Relaxed structures: amorphous Si59Al35Ti6 oxide

A learned potential made each cell by melting and quenching, and set its density. DFT then relaxed only the atoms.

A cell of the glass (Al10O53Si17Ti2), relaxed in r2SCAN:
82
Lattice="10.5196 0 0 0 10.5196 0 0 0 10.5196" pbc="T T T"
O 1.824 9.26 0.026
O 6.994 3.433 0.149
O 9.185 5.085 0.079
O 5.975 0.345 0.316
Al 0.144 6.012 0.299
O 3.948 7.606 0.348
Si 2.097 0.269 0.484
Si 5.269 6.662 0.55
Al 5.293 3.446 0.797
O 4.656 5.119 0.828
Si 8.478 4.061 1.095
O 3.538 0.291 1.255
O 9.4 2.807 1.343
O 2.196 3.912 1.437
Al 9.852 1.175 1.484
Si 5.059 0.51 1.622
O 1.124 0.758 1.744
O 6.127 7.233 1.758
O 0.501 5.863 1.987
O 5.216 2.135 2.201
O 7.809 4.641 2.419
Si 1.546 4.818 2.616
O 5.534 9.933 2.735
Al 6.613 8.419 2.875
O 9.184 0.56 2.95
O 8.242 8.667 3.245
Al 1.37 0.158 3.436
O 2.707 5.594 3.49
O 0.397 9.261 3.52
O 0.948 3.839 3.75
Si 9.374 9.681 3.755
Si 5.201 2.484 4.054
O 2.977 10.325 4.094
Al 7.833 4.371 4.18
O 6.488 3.297 4.338
O 3.884 3.396 4.345
O 5.765 8.205 4.463
Al 4.707 9.85 4.462
O 5.093 1.052 4.736
O 1.027 1.469 4.683
O 9.188 3.379 4.763
Si 3.443 4.932 4.765
Si 0.216 2.98 4.891
O 7.29 5.94 5.019
O 4.704 5.87 5.075
Si 5.975 6.79 5.332
O 9.293 9.915 5.398
Ti 2.611 0.564 5.904
O 2.62 4.948 6.159
O 4.189 9.463 6.173
O 0.68 3.298 6.436
O 1.361 10.002 6.437
Si 10.273 9.716 6.664
O 5.788 7.344 6.969
O 3.213 1.61 7.203
Si 1.469 4.484 7.206
O 10.276 8.201 7.16
Si 4.637 8.58 7.47
O 0.485 5.699 7.586
O 9.938 0.312 7.776
O 8.487 6.558 8.001
Si 10.029 6.919 8.1
O 6.756 4.33 8.171
O 3.368 7.883 8.197
Al 6.904 6.077 8.31
O 5.258 9.647 8.537
O 2.198 3.892 8.586
O 6.023 1.788 8.719
Al 3.007 2.305 8.798
O 8.556 2.303 8.836
O 7.71 10.305 8.928
Si 9.042 0.732 9.03
Si 7.112 3.009 8.975
Si 6.21 0.232 9.217
O 0.028 7.298 9.605
O 6.058 6.621 9.683
O 2.072 1.238 9.76
Ti 2.493 7.732 9.831
O 4.061 3.076 10.084
O 1.973 5.95 10.231
O 9.705 0.471 10.441
Al 2.919 4.476 10.491

A cell of the glass (Al10O53Si17Ti2), relaxed in r2SCAN:
82
Lattice="10.5196 0 0 0 10.5196 0 0 0 10.5196" pbc="T T T"
Si 9.165 1.916 0.007
Si 3.249 5.416 0.279
O 10.243 7.32 0.301
O 2.535 1.289 0.369
O 7.412 6.055 0.478
Al 6.179 2.145 0.616
Al 1.72 2.78 0.559
Al 8.484 7.366 0.74
O 10.441 2.522 0.827
Si 3.744 0.37 0.856
O 7.877 1.621 1.042
O 6.27 3.911 0.97
O 0.486 9.937 1.486
O 4.875 1.385 1.661
O 3.25 5.534 1.895
O 3.135 9.808 1.92
O 1.609 3.462 2.184
O 8.421 7.992 2.297
Si 1.676 10.007 2.603
Al 7.072 4.276 2.695
O 8.854 4.289 2.658
Al 7.869 1.249 2.88
Ti 10.267 3.253 2.902
Si 2.693 4.448 2.939
O 9.497 1.723 3.199
O 6.671 2.565 3.157
O 1.786 0.954 3.365
Al 4.916 2.154 3.429
O 7.544 10.194 3.405
O 3.88 3.538 3.467
O 6.309 5.414 3.73
Si 8.051 8.686 3.681
O 1.261 8.987 3.782
O 1.587 5.161 3.871
O 7 7.814 4.526
O 9.35 8.638 4.673
O 4.821 1.236 4.804
Si 1.185 1.375 4.802
O 0.56 2.886 4.823
Si 6.267 6.454 4.967
Si 0.259 9.227 5.039
O 0.131 0.293 5.311
O 2.412 7.111 5.262
Si 1.534 5.791 5.372
O 3.554 9.448 5.524
O 4.882 6.994 5.577
O 10.506 6.09 5.737
Al 3.908 0.55 6.042
O 2.268 1.633 6.038
Si 3.616 7.915 5.99
O 6.958 5.67 6.251
O 2.189 4.702 6.369
Al 1.359 3.227 6.477
O 0.645 8.608 6.499
Al 9.958 7.211 6.934
O 8.708 8.297 7.448
O 3.29 7.923 7.585
O 4.398 0.593 7.686
O 0.146 3.29 7.705
Si 7.201 5.698 7.832
O 8.835 5.35 7.964
Al 1.696 8.378 7.958
O 0.587 6.969 8.327
O 6.556 9.768 8.435
O 6.772 7.117 8.503
Si 7.58 8.539 8.564
Si 9.706 4.115 8.672
Si 5.363 0.28 8.902
O 6.498 4.646 8.852
O 1.164 9.352 9.299
O 5.985 1.634 9.535
O 8.735 3.074 9.47
O 9.585 0.544 9.829
O 0.056 4.892 9.825
Si 0.641 6.394 9.856
O 8.338 8.671 10.037
O 4.544 10.142 10.193
O 2.747 3.965 10.32
O 2.185 6.523 10.262
Si 6.228 5.176 10.375
O 4.75 5.802 10.354
Ti 10.329 9.483 10.384

A cell of the glass (Al10O51Si17Ti), relaxed in r2SCAN:
79
Lattice="10.4036 0 0 0 10.4036 0 0 0 10.4036" pbc="T T T"
O 0.231 2.883 0.038
O 9.367 8.592 0.297
Si 8.36 9.918 0.257
O 4.987 1.125 0.372
O 2.113 4.761 0.387
O 8.298 5.793 0.669
Al 3.922 7.561 0.693
O 6.805 9.622 0.785
Si 7.453 4.453 0.884
O 8.98 0.678 1.121
Al 9.662 2.22 1.246
O 1.349 9.228 1.281
O 4.029 9.28 1.389
Si 5.468 10.37 1.367
O 6.066 4.624 1.668
O 8.406 3.407 1.806
Si 2.166 5.46 1.836
O 3.632 6.279 1.971
O 2.444 1.098 2.093
Si 2.551 9.916 2.122
O 0.909 6.395 2.259
O 5.459 0.452 2.872
O 0.063 2.397 2.865
O 2.253 4.204 2.91
Al 5.243 5.573 2.855
Al 1.796 2.343 3.108
O 6.196 6.946 3.234
O 8.887 7.385 3.253
Al 9.13 3.448 3.498
Si 10.176 6.455 3.506
O 2.62 9.448 3.679
O 9.784 4.962 3.843
Si 7.436 7.61 4.048
O 4.48 4.693 4.163
O 7.179 9.192 4.191
Al 6.005 0.007 4.444
Si 3.029 4.146 4.487
O 2.647 2.59 4.625
O 8.203 2.755 4.714
O 0.61 7.07 4.77
Si 3.063 9.087 5.189
O 3.127 7.477 5.338
O 2.194 5.067 5.543
O 7.558 6.935 5.517
O 4.591 9.637 5.49
O 6.295 1.228 5.65
Si 1.81 6.616 5.736
Si 7.577 2.142 6.037
O 1.976 9.56 6.334
O 8.652 1.141 6.766
O 9.798 9.231 7.033
O 7.151 9.346 7.046
O 7.296 3.314 7.134
Al 7.237 7.455 7.104
O 1.288 7.205 7.241
Al 5.353 9.49 7.157
Si 0.923 8.871 7.392
O 5.422 7.704 7.477
Si 8.523 10.138 7.506
O 4.442 0.06 8.227
O 6.002 5.353 8.161
O 3.434 6.057 8.274
Si 6.476 3.82 8.419
O 5.167 2.877 8.514
O 1.17 4.553 8.519
Si 4.923 6.514 8.539
O 8.149 7.176 8.483
Al 1.802 6.146 8.938
O 1.101 9.268 8.954
O 8.342 10.353 9.094
Ti 4.192 1.568 9.197
O 2.577 2.389 9.452
Si 1.479 3.558 9.724
O 7.272 3.711 9.832
O 0.285 6.879 9.761
Al 8.917 6.937 9.961
O 5.16 7.101 10.03
O 2.409 7.506 10.245
Si 0.904 8.355 10.335

A cell of the glass (Al10O51Si16Ti2), relaxed in r2SCAN:
79
Lattice="10.3775 0 0 0 10.3775 0 0 0 10.3775" pbc="T T T"
O 9.451 0.238 0.317
Si 9.25 5.57 0.868
Al 4.525 6.676 0.883
O 5.778 3.347 0.974
O 0.475 5.693 1.054
O 8.274 6.91 1.055
O 5.786 8.032 1.213
Si 5.428 9.723 1.284
Al 8.239 0.968 1.464
O 2.982 6.856 1.549
Ti 0.376 9.865 1.468
O 6.835 10.361 1.565
O 0.61 8.082 1.669
O 5.861 5.824 1.875
Si 1.443 6.698 1.903
Si 6.986 7.105 2.008
O 1.822 0.264 2.058
O 8.679 4.671 2.081
Si 5.508 4.206 2.306
O 4.413 9.84 2.484
O 8.453 2.185 2.655
O 3.979 4.25 2.75
O 9.496 10.279 2.766
Si 8.194 3.623 3.234
Al 2.91 9.907 3.302
O 6.584 3.881 3.451
O 1.452 6.026 3.463
O 7.4 7.502 3.49
O 2.118 8.538 3.876
Al 2.925 4.915 3.978
Si 9.912 10.364 4.347
O 0.827 0.884 4.573
Al 0.99 7.477 4.638
O 8.906 3.924 4.651
O 9.995 8.721 4.666
O 3.434 0.574 4.9
O 3.785 6.109 4.862
Al 8.489 7.718 4.851
O 2.465 3.518 5.043
O 9.628 6.385 5.146
Al 2.146 1.755 5.218
O 8.703 0.474 5.252
O 4.306 8.655 5.611
O 5.983 0.326 5.697
Si 9.418 4.89 5.851
Si 3.59 7.246 5.954
Si 4.497 10.206 5.982
O 1.903 7.382 6.205
O 7.794 8.341 6.338
O 0.407 4.452 6.499
Ti 7.56 0.175 6.615
Al 1.945 3.825 6.824
O 1.956 1.994 6.974
O 8.311 4.963 7.04
O 4.219 6.816 7.364
O 4.266 0.11 7.568
O 7.836 1.538 7.644
O 1.462 9.763 7.677
Al 1.232 8.034 7.8
O 9.916 7.695 7.881
Si 8.371 8.072 7.883
O 2.866 4.654 7.975
Si 1.464 0.909 8.188
O 8.124 9.617 8.406
O 0.034 1.427 8.616
Si 7.881 5.259 8.575
Si 3.369 6.08 8.556
O 7.503 6.865 8.575
O 2.161 7.103 8.926
O 6.73 4.194 9.015
Si 4.232 0.724 9.086
Al 8.795 0.926 9.081
O 5.212 2.012 9.18
O 2.66 1.079 9.315
O 9.021 5.05 9.733
O 4.413 5.912 9.77
Si 6.381 2.877 9.904
O 7.703 1.939 10.244
O 4.757 10.026 10.201

A cell of the glass (Al10O53Si17Ti2), relaxed in r2SCAN:
82
Lattice="10.5196 0 0 0 10.5196 0 0 0 10.5196" pbc="T T T"
O 1.902 1.71 0.023
Ti 6.124 3.748 0.017
Si 0.858 8.263 0.119
O 1.367 6.703 0.186
O 5.919 7.65 0.173
O 1.845 9.55 0.192
O 8.241 3.909 0.306
Si 0.935 2.932 0.363
O 1.825 4.144 1.004
Si 7.194 0.297 1.115
O 10.163 2.334 1.155
Si 2.141 5.718 1.204
O 3.68 6.194 1.326
O 8.693 10.318 1.275
O 7.332 1.934 1.416
O 5.155 3.862 1.537
Si 8.701 2.85 1.614
Al 9.211 8.735 1.596
Al 6.233 8.157 1.832
O 0.411 8.401 1.929
O 6.186 9.905 1.981
O 7.936 7.747 2.416
O 1.76 6.094 2.766
Al 3.594 6.678 3.037
O 8.853 3.436 3.068
Si 4.608 3.658 3.056
O 3.541 2.458 3.184
O 5.235 7.507 3.23
Al 0.948 7.52 3.39
O 0.949 2.404 3.752
O 3.952 5.022 3.844
O 5.929 3.391 3.944
O 2.651 8.105 3.943
Al 8.6 7.742 4.142
O 8.916 9.416 4.231
Si 2.384 2.032 4.298
O 10.121 7.009 4.287
Al 9.888 2.798 4.386
O 2.605 0.493 4.779
Al 5.556 7.794 4.946
O 9.264 1.329 5.002
Al 3.129 9.418 5.098
O 7.227 7.446 5.369
O 5.404 1.42 5.522
Si 5.946 2.939 5.496
O 2.647 3.146 5.52
O 5.004 9.428 5.454
Si 9.068 10.382 5.517
O 9.801 3.883 5.775
Ti 3.461 4.688 5.78
O 4.456 6.872 5.932
O 7.389 2.89 6.121
O 7.507 10.271 6.214
Si 5.947 0.1 6.266
O 5.024 4.006 6.333
O 10.289 9.904 6.498
Si 8.501 3.916 6.673
O 7.774 5.362 6.675
O 2.57 8.585 6.677
Si 7.632 6.915 6.948
O 2.525 5.794 6.962
Si 3.377 7.166 7.157
O 8.942 7.699 7.355
Al 1.074 9.442 7.525
O 5.437 0.215 7.794
O 6.503 7.241 8.056
O 8.582 3.488 8.247
O 1.855 0.215 8.353
O 4.067 7.236 8.636
O 0.787 8.183 8.767
Al 9.704 7.41 8.859
Si 5.4 0.775 9.311
O 9.265 5.821 9.305
Si 5.539 6.878 9.337
O 5.555 2.421 9.477
Si 9.259 4.261 9.475
O 0.217 3.651 9.621
O 5.756 5.254 9.638
Si 2.381 0.32 9.854
O 4.003 0.319 9.958
O 6.681 0.195 10.087
O 9.67 8.235 10.451

A cell of the glass (Al10O51Si17Ti), relaxed in r2SCAN:
79
Lattice="10.4036 0 0 0 10.4036 0 0 0 10.4036" pbc="T T T"
O 3.413 0.032 0.176
O 0.857 9.452 0.471
Al 1.81 0.488 0.582
O 9.233 1.947 0.684
O 9.958 4.431 0.815
Si 0.978 7.923 0.912
O 4.72 3.439 1.028
O 7.347 3.602 1.264
O 5.983 7.366 1.4
Si 8.967 3.336 1.482
O 2.405 7.726 1.748
Si 5.949 3.68 2.044
O 10.181 7.623 1.95
O 1.625 1.258 2.136
O 5.752 5.139 2.673
O 8.112 6.354 2.738
Si 6.514 6.572 2.716
O 9.083 3.346 3.139
O 5.781 2.615 3.283
Si 9.526 6.99 3.264
Si 2.722 8.048 3.282
O 3.9 9.192 3.442
Si 1.398 1.366 3.681
O 0.073 5.815 3.877
O 3.196 6.675 4.022
O 1.505 8.652 4.107
O 6.122 7.162 4.188
O 1.455 2.92 4.275
O 0.205 0.586 4.396
O 9.257 8.138 4.377
O 2.898 1.116 4.491
Al 8.333 3.74 4.663
Al 0.683 4.465 4.694
Si 3.902 10.197 4.691
O 5.386 0.459 4.847
Si 5.809 2.033 4.778
Al 0.061 9.295 4.771
O 7.127 4.879 5.13
O 7.401 2.232 5.282
Al 2.858 2.851 5.544
O 2.343 4.7 5.544
Si 3.202 6.123 5.533
Si 6.253 6.184 5.497
O 4.688 2.719 5.791
O 9.755 3.948 5.803
O 4.718 5.797 5.966
O 3.301 9.503 6.018
O 2.396 7.112 6.547
O 8.587 10.182 6.525
O 0.587 9.147 6.66
O 6.902 6.955 6.754
Si 2.238 8.684 6.932
Ti 7.944 1.465 7.01
O 2.628 2.345 7.202
Al 9.665 4.111 7.603
Si 9.536 9.381 7.605
O 6.404 1.806 7.665
Al 4.554 1.99 7.7
O 8.592 5.346 8.048
O 8.999 7.929 7.97
O 9.15 2.451 8.084
Si 7.859 6.766 8.05
O 4.443 0.349 8.223
O 0.755 4.224 8.528
O 2.561 8.975 8.461
Al 2.122 3.025 8.805
O 9.603 10.367 8.84
O 4.082 3.285 8.902
Si 3.858 9.674 9.252
O 6.98 6.937 9.395
Al 9.884 1.515 9.553
O 4.835 8.409 9.619
O 1.262 1.704 9.692
O 4.719 5.745 10.061
Si 4.062 4.282 10.226
Al 0.796 5.075 10.19
O 0.95 6.781 10.176
Si 5.606 7.136 10.227
O 2.426 4.272 10.335
